Relaxed surfaces of LaSn5 (Pmma)

Miller indices refer to the conventional cell with roughly a = 9.2 Å, b = 9.3 Å, c = 8.0 Å. A slab's termination, or an adsorbate's site, needn't be the most stable one. Unless it was free, the lattice is the bulk crystal's, which may come from another functional.

A (010) slab (12 La and 60 Sn atoms), relaxed in r2SCAN+rVV10:
72
Lattice="7.9295 0 0 0 9.2667 0 0 0 43.5242" pbc="T T F"
Sn 6.677 6.95 8.001
Sn 4.541 4.914 8.181
Sn 4.541 8.986 8.181
Sn 2.632 6.95 9.555
Sn 5.351 2.317 9.795
Sn 2.455 2.317 10.105
La 7.889 4.683 10.195
La 7.889 9.217 10.195
Sn 5.295 6.95 10.618
Sn 2.605 0.254 12.311
Sn 2.605 4.38 12.311
Sn 0.011 2.317 12.445
Sn 5.501 0.041 12.517
Sn 5.501 4.593 12.517
Sn 0.844 6.95 12.504
Sn 5.468 6.95 14.372
Sn 2.606 2.317 14.506
La 0.055 0.019 14.806
Sn 5.467 2.317 14.773
La 0.055 4.615 14.806
Sn 2.66 6.95 14.96
Sn 5.396 0.425 17.102
Sn 1.047 2.317 17.125
Sn 5.396 4.209 17.102
Sn 2.618 4.967 17.127
Sn 6.837 6.95 17.074
Sn 2.618 8.934 17.127
Sn 5.482 2.317 19.4
La 0.019 4.648 19.43
Sn 2.484 6.95 19.368
La 0.019 9.252 19.43
Sn 5.34 6.95 19.733
Sn 2.608 2.317 19.757
Sn 0.057 2.317 21.748
Sn 2.498 0.001 21.759
Sn 5.432 -0.001 21.765
Sn 2.498 4.633 21.759
Sn 5.432 4.634 21.765
Sn 7.872 6.95 21.776
Sn 2.589 2.317 23.791
Sn 5.321 6.95 23.767
La 7.911 0.015 24.094
La 7.911 4.619 24.094
Sn 2.448 6.95 24.124
Sn 5.446 2.317 24.157
Sn 5.311 0.333 26.397
Sn 1.093 2.317 26.45
Sn 5.311 4.3 26.397
Sn 2.533 5.058 26.423
Sn 6.883 6.95 26.399
Sn 2.533 8.842 26.423
Sn 5.269 2.317 28.564
La 7.875 4.652 28.718
La 7.875 9.248 28.718
Sn 2.462 6.95 28.751
Sn 5.324 6.95 29.018
Sn 2.461 2.317 29.152
Sn 7.086 2.317 31.02
Sn 2.428 4.674 31.008
Sn 2.428 9.226 31.008
Sn 7.918 6.95 31.08
Sn 5.325 4.887 31.214
Sn 5.325 9.013 31.214
Sn 2.634 2.317 32.906
La 0.041 0.05 33.329
La 0.041 4.584 33.329
Sn 5.474 6.95 33.419
Sn 2.579 6.95 33.729
Sn 5.297 2.317 33.969
Sn 3.388 0.281 35.343
Sn 3.388 4.352 35.343
Sn 1.252 2.317 35.524
